Relaxed point defects in Nd2Se3 (Pnma)

Each is one defect in a periodic cell, named by the atoms that it adds and removes. Nearby atoms may have rearranged, and its site needn't be the most stable one. Unless it was free, the lattice is the bulk crystal's, which may come from another functional.

Se in place of one Nd atom (Nd31Se49, charge +2, atomic moments summing to 0.7 μB), loosely relaxed in r2SCAN:
80
Lattice="7.8461 -8.3946 0 7.8461 8.3946 0 0 0 16.3557" pbc="T T T"
Nd 5.689 -5.21 0.723
Nd 5.839 -1.068 0.723
Nd 13.535 -1.089 0.719
Nd 5.839 3.164 0.724
Se 0.899 -0.905 0.948
Se 8.74 -5.385 0.957
Se 8.839 -1.068 1.125
Se 8.84 3.165 1.126
Se 3.862 1.044 1.443
Se 11.789 -3.221 1.77
Se 3.944 -3.077 1.773
Se 11.817 1.046 1.796
Nd 1.07 1.046 3.24
Nd 8.967 -3.173 3.348
Nd 8.96 1.045 3.368
Nd 8.964 5.264 3.353
Se 6.687 -5.218 3.547
Se 14.534 -1.086 3.542
Se 6.647 -0.988 3.583
Se 6.649 3.084 3.582
Se 10.634 -5.313 4.547
Se 2.788 -0.989 4.548
Se 10.613 -1.068 4.6
Se 10.612 3.158 4.603
Nd 5.036 -3.134 4.846
Nd 12.9 1.047 4.838
Nd 5.036 5.228 4.846
Nd 5.072 1.046 5.024
Se 7.895 -7.349 6.378
Se 7.91 -3.142 6.384
Se 7.909 1.047 6.431
Se 7.911 5.234 6.386
Se 4.917 -5.238 7.07
Se 4.894 -1.066 7.12
Se 12.764 -1.063 7.068
Se 4.896 3.161 7.117
Nd 9.672 -5.248 7.429
Nd 1.826 -1.053 7.431
Nd 9.707 -1.054 7.461
Nd 9.707 3.149 7.464
Nd 6.017 -3.157 8.913
Nd 6.031 1.046 8.933
Nd 13.86 1.046 8.873
Nd 6.02 5.251 8.917
Se 10.802 -3.154 9.28
Se 2.954 -3.147 9.284
Se 2.927 1.049 9.277
Se 10.815 1.046 9.284
Se 7.798 -5.262 9.993
Se 7.815 -1.06 9.971
Se 7.813 3.154 9.973
Se 7.797 7.354 9.995
Nd 10.627 -5.268 11.467
Nd 10.68 -1.066 11.498
Nd 2.781 -1.031 11.47
Nd 10.682 3.157 11.502
Se 12.954 1.049 11.749
Se 5.07 -3.071 11.8
Se 5.085 1.05 11.767
Se 5.07 5.172 11.802
Se 9.041 -3.167 12.809
Se 9.067 1.047 12.773
Se 9.041 5.264 12.811
Nd 6.734 -5.212 12.996
Nd 14.58 -1.081 12.997
Nd 6.829 -1.014 12.959
Se 1.209 1.052 13.002
Nd 6.829 3.115 12.96
Se 11.674 -1.103 14.578
Se 3.855 -0.93 14.605
Se 3.856 3.023 14.606
Se 11.676 3.198 14.578
Se 6.793 -3.105 15.223
Se 6.903 1.048 15.244
Se 14.389 1.051 15.169
Se 6.792 5.201 15.224
Se 2.658 1.047 15.534
Nd 9.941 1.048 15.649
Nd 9.833 -3.205 15.703
Nd 9.829 5.301 15.704

Se in place of one Nd atom (Nd31Se49, charge -2, atomic moments summing to 0.7 μB), loosely relaxed in r2SCAN:
80
Lattice="7.8461 -8.3946 0 7.8461 8.3946 0 0 0 16.3557" pbc="T T T"
Nd 5.814 -5.236 0.736
Nd 5.744 -1.037 0.69
Nd 13.645 -1.044 0.737
Nd 5.707 3.12 0.658
Se 8.824 -5.142 1.03
Se 8.812 -1.016 1.048
Se 8.794 3.087 1.002
Se 8.823 7.235 1.033
Se 3.987 -3.155 1.678
Se 11.824 -3.135 1.682
Se 11.835 1.06 1.741
Se 4.047 1.036 1.753
Nd 8.787 5.174 3.108
Nd 8.925 -3.154 3.228
Nd 8.97 1.049 3.301
Se 6.657 3.164 3.54
Se 6.699 -5.204 3.56
Se 14.505 -1.118 3.57
Se 6.67 -1.029 3.566
Se 10.575 3.181 4.541
Se 10.616 -4.98 4.586
Se 10.587 -1.02 4.561
Se 2.652 -1.645 4.698
Nd 12.947 1.053 4.733
Se 2.161 0.691 4.762
Nd 5.045 1.117 4.81
Nd 5.137 -3.205 4.854
Nd 5.02 5.298 4.861
Se 7.883 -3.126 6.434
Se 7.915 1.077 6.384
Se 7.823 5.263 6.482
Se 7.726 -7.276 6.554
Se 4.892 -0.992 7.061
Se 12.705 -1.009 7.081
Se 4.904 3.134 7.084
Se 12.722 3.135 7.069
Nd 9.707 -5.24 7.413
Nd 9.677 -1.026 7.426
Nd 9.668 3.195 7.407
Nd 1.795 -0.991 7.493
Nd 5.995 -3.126 8.861
Nd 6 1.064 8.885
Nd 5.99 5.258 8.875
Nd 13.785 1.066 8.956
Se 2.935 -3.111 9.257
Se 10.772 -3.148 9.257
Se 2.921 1.08 9.297
Se 10.756 1.08 9.278
Se 7.782 -1.038 9.937
Se 7.757 -5.236 9.973
Se 7.781 3.166 9.954
Se 7.76 7.369 9.986
Nd 10.639 -5.242 11.519
Nd 2.799 -1.024 11.533
Nd 10.648 -1.045 11.494
Nd 10.648 3.167 11.495
Se 5.074 -3.135 11.726
Se 5.08 1.057 11.73
Se 5.067 5.254 11.74
Se 12.907 1.052 11.778
Se 8.999 -3.131 12.736
Se 9.009 1.058 12.735
Se 8.998 5.254 12.734
Se 1.162 1.065 12.824
Nd 6.727 -5.234 13.014
Nd 6.721 -1.041 12.997
Nd 14.574 -1.046 13.03
Nd 6.719 3.154 12.997
Se 3.842 -1.011 14.538
Se 11.726 -1.047 14.522
Se 3.835 3.12 14.545
Se 11.722 3.141 14.519
Se 6.844 -3.122 15.189
Se 6.874 1.039 15.182
Se 6.85 5.226 15.197
Se 14.702 1.052 15.252
Nd 9.91 -3.145 15.597
Nd 9.949 1.036 15.575
Nd 9.933 5.253 15.578
Nd 2.027 1.05 15.788

Nd in place of one Se atom (Nd33Se47, charge +1), loosely relaxed in r2SCAN:
80
Lattice="7.8461 -8.3946 0 7.8461 8.3946 0 0 0 16.3557" pbc="T T T"
Nd 5.717 -5.23 0.701
Nd 5.78 -1.062 0.727
Nd 13.562 -1.064 0.704
Nd 5.775 3.154 0.725
Se 8.803 -5.097 0.988
Se 8.796 7.182 0.997
Se 8.798 -1.054 1.147
Se 8.794 3.148 1.153
Se 3.981 1.044 1.741
Se 11.761 1.049 1.715
Se 11.828 -3.16 1.864
Se 3.983 -3.143 1.864
Nd 1.102 1.046 2.763
Nd 8.881 -3.215 3.348
Nd 8.82 1.042 3.392
Nd 8.883 5.298 3.353
Se 6.673 -5.422 3.623
Se 6.603 -1.057 3.621
Se 14.517 -0.872 3.625
Se 6.594 3.162 3.623
Se 10.473 -1.153 4.646
Nd 12.403 1.051 4.628
Se 10.479 3.253 4.644
Se 10.255 -5.509 4.737
Se 2.41 -0.786 4.727
Nd 5.021 -3.242 4.792
Nd 4.854 1.049 4.825
Nd 5.014 5.351 4.798
Nd 7.719 -7.326 5.746
Se 7.915 1.055 6.415
Se 7.957 -3.237 6.452
Se 7.962 5.334 6.454
Se 5.136 -5.45 6.971
Se 4.936 -1.111 7.02
Se 12.986 -0.847 6.97
Se 4.939 3.213 7.021
Nd 9.669 -1.016 7.512
Nd 9.674 3.121 7.511
Nd 9.874 -5.124 7.681
Nd 2.019 -1.167 7.683
Nd 6.08 -3.198 8.859
Nd 6.026 1.051 8.858
Nd 6.084 5.298 8.867
Nd 13.844 1.049 9.076
Se 3.061 -3.252 9.309
Se 10.91 -3.034 9.31
Se 3.011 1.05 9.33
Se 10.826 1.049 9.335
Se 7.785 -1.058 9.922
Se 7.788 3.153 9.925
Se 7.873 -5.25 9.971
Se 7.871 7.348 9.977
Nd 10.758 -5.244 11.596
Nd 2.912 -1.06 11.595
Nd 10.727 -1.031 11.588
Nd 10.734 3.118 11.591
Se 5.165 -3.179 11.752
Se 5.149 1.043 11.753
Se 5.161 5.269 11.757
Se 12.98 1.048 11.87
Se 9.046 -3.128 12.755
Se 1.204 1.048 12.771
Se 9.026 1.052 12.791
Se 9.048 5.23 12.757
Nd 6.77 -1.051 13.021
Nd 6.77 3.146 13.016
Nd 6.81 -5.235 13.058
Nd 14.652 -1.065 13.063
Se 3.88 -1.089 14.565
Se 11.738 -1.017 14.61
Se 11.735 3.111 14.61
Se 3.875 3.181 14.566
Se 6.861 -3.129 15.233
Se 6.865 5.218 15.236
Se 6.934 -7.351 15.321
Se 6.853 1.048 15.259
Nd 9.92 -3.091 15.6
Nd 2.141 1.042 15.592
Nd 9.927 5.184 15.601
Nd 9.872 1.049 15.679

Nd in place of one Se atom (Nd33Se47, charge +3), relaxed in r2SCAN:
80
Lattice="7.8461 -8.3946 0 7.8461 8.3946 0 0 0 16.3557" pbc="T T T"
Nd 5.78 -5.267 0.704
Nd 5.754 -1.055 0.723
Nd 13.626 -1.042 0.708
Nd 5.749 3.136 0.719
Se 8.842 -5.239 1.061
Se 8.79 -1.019 1.113
Se 8.787 3.099 1.11
Se 8.838 7.324 1.06
Se 3.934 1.041 1.737
Se 4.001 -3.194 1.778
Se 11.847 -3.118 1.784
Se 11.819 1.043 1.768
Nd 1.182 1.042 3.209
Nd 8.93 -3.116 3.269
Nd 8.903 1.04 3.331
Nd 8.924 5.197 3.262
Se 6.738 -5.301 3.607
Se 6.615 -1.003 3.599
Se 14.588 -1.005 3.614
Se 6.612 3.085 3.593
Se 10.606 -5.196 4.539
Se 2.762 -1.128 4.529
Se 10.599 -1.064 4.602
Se 10.592 3.153 4.599
Nd 5.016 -3.183 4.727
Nd 12.783 1.048 4.699
Nd 5.026 5.272 4.741
Nd 4.933 1.048 4.942
Se 7.756 -2.863 6.34
Se 7.749 4.943 6.332
Se 7.973 1.048 6.366
Se 8.348 -7.325 6.81
Se 5.008 -5.269 7.028
Se 12.866 -1.012 7.033
Nd 1.667 -1.463 7.221
Nd 9.556 -4.809 7.252
Se 4.626 -0.808 7.372
Se 4.656 2.946 7.36
Nd 9.799 -0.975 7.477
Nd 9.794 3.087 7.484
Nd 5.946 -3.079 8.845
Nd 6.43 1.055 8.834
Nd 13.864 1.061 8.868
Nd 5.954 5.196 8.856
Se 10.819 -3.06 9.325
Se 10.842 1.056 9.307
Se 10.811 5.197 9.317
Nd 2.119 1.021 9.526
Se 8 -5.232 9.915
Se 7.958 7.326 9.91
Se 7.851 -1.14 9.984
Se 7.854 3.241 9.989
Se 4.715 1.024 11.257
Nd 10.739 -0.973 11.577
Nd 10.735 3.072 11.573
Se 5.202 -3.272 11.729
Se 13.052 1.049 11.741
Se 5.192 5.341 11.738
Nd 10.737 -4.91 11.824
Nd 2.906 -1.402 11.86
Se 1.272 1.035 12.564
Se 8.957 1.05 12.739
Se 8.96 -2.991 12.837
Se 8.953 5.081 12.838
Nd 6.721 -1.045 12.982
Nd 6.714 3.143 12.997
Nd 6.826 -5.255 13.08
Nd 14.665 -1.047 13.071
Se 3.89 -1.112 14.587
Se 11.74 -1.017 14.578
Se 11.734 3.106 14.578
Se 3.881 3.189 14.576
Se 6.957 -7.352 15.216
Se 6.798 1.038 15.188
Se 6.863 -3.144 15.259
Se 6.858 5.229 15.263
Nd 2.12 1.04 15.587
Nd 9.9 1.043 15.595
Nd 9.929 -3.09 15.67
Nd 9.922 5.171 15.671

Nd in place of one Se atom (Nd33Se47, charge +5), loosely relaxed in r2SCAN:
80
Lattice="7.8461 -8.3946 0 7.8461 8.3946 0 0 0 16.3557" pbc="T T T"
Nd 5.703 -5.188 0.718
Nd 5.742 -1.015 0.706
Nd 13.515 -1.012 0.677
Nd 5.724 3.179 0.707
Se 8.792 -5.138 0.992
Se 8.774 -1.013 1.106
Se 8.777 3.199 1.107
Se 8.778 7.351 1.058
Se 11.774 -3.116 1.799
Se 3.937 1.074 1.77
Se 11.721 1.099 1.751
Se 3.95 -3.088 1.878
Nd 1.181 1.168 2.956
Nd 8.958 5.277 3.24
Nd 8.903 -3.123 3.272
Nd 8.828 1.085 3.304
Se 6.717 -5.395 3.624
Se 6.608 -1.033 3.575
Se 14.452 -0.944 3.61
Se 6.625 3.217 3.576
Se 10.472 -5.294 4.641
Se 10.46 -1.041 4.591
Nd 12.491 1.132 4.583
Se 10.523 3.274 4.635
Nd 12.659 -3.209 4.698
Nd 5.125 -3.242 4.79
Nd 4.977 1.102 4.815
Se 2.415 -0.725 4.858
Nd 7.514 7.797 6.275
Se 7.963 -3.284 6.398
Se 7.93 1.115 6.385
Se 8.023 5.161 6.388
Se 5.241 -1.123 6.983
Se 12.69 -0.951 7.021
Se 12.916 2.945 7.002
Se 4.95 3.207 7.032
Nd 9.559 -1.059 7.467
Nd 9.787 3.026 7.541
Nd 9.859 -5.139 7.594
Nd 2.559 -1.307 7.734
Nd 6.155 -3.221 8.92
Nd 6.101 1.077 8.901
Nd 6.008 5.219 8.913
Nd 13.617 1.131 9.164
Se 10.84 -3.111 9.295
Se 3.055 1.012 9.256
Se 7.855 7.543 9.292
Se 10.693 0.986 9.39
Se 10.955 5.03 9.403
Se 7.861 -5.357 9.909
Se 7.793 -1.063 9.961
Se 7.821 3.203 9.952
Nd 10.703 -5.247 11.586
Nd 10.654 -1.057 11.593
Nd 2.961 -1.051 11.682
Nd 10.667 3.119 11.694
Se 5.148 5.339 11.748
Se 5.17 -3.154 11.786
Se 5.131 1.081 11.751
Se 12.908 1.053 11.916
Se 1.135 0.999 12.702
Se 8.975 5.33 12.728
Se 9.002 -3.163 12.76
Se 8.978 1.047 12.808
Nd 6.727 3.18 13.041
Nd 6.761 -5.215 13.087
Nd 6.756 -1.026 13.061
Nd 14.562 -1.03 13.193
Se 3.85 3.201 14.539
Se 3.872 -1.038 14.577
Se 11.712 -0.993 14.61
Se 11.687 3.18 14.624
Se 6.872 -7.293 15.31
Se 6.842 -3.108 15.263
Se 6.824 1.096 15.267
Se 6.842 5.267 15.282
Nd 2.098 1.089 15.538
Nd 9.907 -3.078 15.595
Nd 9.904 5.271 15.606
Nd 9.857 1.089 15.655

Nd in place of one Se atom (Nd33Se47, charge +2, atomic moments summing to 0.5 μB), loosely relaxed in r2SCAN:
80
Lattice="7.8461 -8.3946 0 7.8461 8.3946 0 0 0 16.3557" pbc="T T T"
Nd 5.715 -5.242 0.686
Nd 5.777 -1.063 0.726
Nd 13.563 -1.055 0.688
Nd 5.774 3.157 0.725
Se 8.814 -5.133 0.995
Se 8.81 7.227 0.993
Se 8.796 -1.064 1.146
Se 8.794 3.156 1.147
Se 3.974 1.045 1.74
Se 11.743 1.048 1.706
Se 3.994 -3.152 1.867
Se 11.84 -3.147 1.869
Nd 1.162 1.042 2.816
Nd 8.907 -3.213 3.347
Nd 8.904 5.301 3.35
Nd 8.804 1.046 3.37
Se 6.672 -5.421 3.613
Se 6.606 -1.072 3.614
Se 14.524 -0.868 3.617
Se 6.605 3.171 3.613
Nd 12.382 1.052 4.583
Se 10.479 3.248 4.645
Se 10.286 -5.504 4.742
Se 10.479 -1.151 4.651
Se 2.431 -0.781 4.746
Nd 5.035 -3.236 4.802
Nd 4.891 1.054 4.83
Nd 5.038 5.343 4.808
Nd 7.594 -7.322 5.829
Se 7.956 -3.269 6.439
Se 7.909 1.051 6.411
Se 7.963 5.354 6.441
Se 5.141 -5.47 6.971
Se 4.954 -1.116 7.026
Se 13.005 -0.82 6.967
Se 4.956 3.215 7.028
Nd 9.646 -1.025 7.51
Nd 9.653 3.121 7.51
Nd 9.899 -5.152 7.671
Nd 2.045 -1.145 7.671
Nd 6.088 -3.2 8.866
Nd 6.035 1.05 8.874
Nd 6.092 5.3 8.868
Nd 13.811 1.051 9.13
Se 3.062 -3.26 9.294
Se 10.913 -3.03 9.293
Se 3.031 1.049 9.333
Se 10.802 1.046 9.335
Se 7.787 -1.063 9.929
Se 7.788 3.158 9.932
Se 7.869 -5.271 9.961
Se 7.869 7.371 9.964
Nd 10.754 -5.238 11.593
Nd 2.91 -1.065 11.594
Nd 10.708 -1.037 11.584
Nd 10.709 3.126 11.586
Se 5.158 -3.18 11.752
Se 5.146 1.046 11.767
Se 5.159 5.268 11.754
Se 12.951 1.048 11.889
Se 1.201 1.047 12.747
Se 9.04 -3.138 12.762
Se 9.016 1.048 12.79
Se 9.04 5.239 12.762
Nd 6.765 -1.051 13.029
Nd 6.768 3.147 13.027
Nd 6.799 -5.232 13.065
Nd 14.642 -1.068 13.065
Se 3.879 -1.093 14.565
Se 11.729 -1.023 14.608
Se 11.724 3.116 14.607
Se 3.877 3.187 14.565
Se 6.865 -3.135 15.242
Se 6.865 5.226 15.243
Se 6.931 -7.348 15.294
Se 6.848 1.046 15.263
Nd 2.146 1.044 15.534
Nd 9.927 -3.095 15.605
Nd 9.926 5.186 15.604
Nd 9.866 1.047 15.67

Nd in place of one Se atom (Nd33Se47, charge +4, atomic moments summing to 0.6 μB), relaxed in r2SCAN:
80
Lattice="7.8461 -8.3946 0 7.8461 8.3946 0 0 0 16.3557" pbc="T T T"
Nd 5.771 -5.262 0.715
Nd 5.749 -1.057 0.729
Nd 13.619 -1.047 0.716
Nd 5.745 3.141 0.725
Se 8.838 -5.239 1.059
Se 8.789 -1.015 1.104
Se 8.786 3.099 1.105
Se 8.837 7.324 1.057
Se 3.936 1.042 1.739
Se 3.994 -3.189 1.783
Se 11.841 -3.12 1.785
Se 11.819 1.043 1.77
Nd 1.191 1.043 3.21
Nd 8.933 -3.111 3.266
Nd 8.918 1.042 3.332
Nd 8.932 5.196 3.265
Se 6.745 -5.302 3.611
Se 6.621 -0.996 3.594
Se 14.592 -1.003 3.614
Se 6.619 3.089 3.59
Se 10.61 -5.186 4.529
Se 2.766 -1.123 4.527
Se 10.603 -1.07 4.601
Se 10.601 3.158 4.602
Nd 5.029 -3.18 4.735
Nd 12.79 1.047 4.703
Nd 5.031 5.269 4.746
Nd 4.942 1.049 4.942
Se 7.748 -2.849 6.336
Se 7.744 4.944 6.332
Se 7.976 1.05 6.371
Se 8.343 -7.34 6.8
Se 5.016 -5.271 7.032
Se 12.867 -1.018 7.03
Nd 9.534 -4.806 7.222
Nd 1.676 -1.482 7.21
Se 4.628 -0.812 7.37
Se 4.64 2.934 7.358
Nd 9.799 -0.985 7.472
Nd 9.797 3.094 7.478
Nd 5.947 -3.075 8.845
Nd 6.432 1.054 8.835
Nd 13.857 1.053 8.858
Nd 5.952 5.186 8.852
Se 10.814 -3.08 9.318
Se 10.833 1.052 9.298
Se 10.811 5.202 9.321
Nd 2.121 1.029 9.486
Se 7.998 -5.241 9.908
Se 7.971 7.334 9.91
Se 7.851 -1.142 9.994
Se 7.854 3.241 9.997
Se 4.731 1.041 11.278
Nd 10.718 3.072 11.549
Nd 10.72 -0.977 11.55
Se 5.191 -3.259 11.733
Se 13.038 1.049 11.729
Se 5.182 5.34 11.738
Nd 10.728 -4.931 11.82
Nd 2.897 -1.379 11.853
Se 1.257 1.036 12.587
Se 8.963 1.046 12.75
Se 8.976 -2.998 12.846
Se 8.97 5.09 12.846
Nd 6.715 -1.05 12.999
Nd 6.706 3.14 13.005
Nd 6.797 -5.268 13.092
Nd 14.635 -1.037 13.088
Se 3.895 -1.106 14.575
Se 11.745 -1.018 14.573
Se 11.743 3.107 14.573
Se 3.887 3.187 14.561
Se 6.963 -7.351 15.228
Se 6.793 1.04 15.184
Se 6.868 -3.142 15.26
Se 6.863 5.225 15.26
Nd 2.132 1.044 15.608
Nd 9.915 1.044 15.604
Nd 9.939 -3.093 15.684
Nd 9.932 5.175 15.686
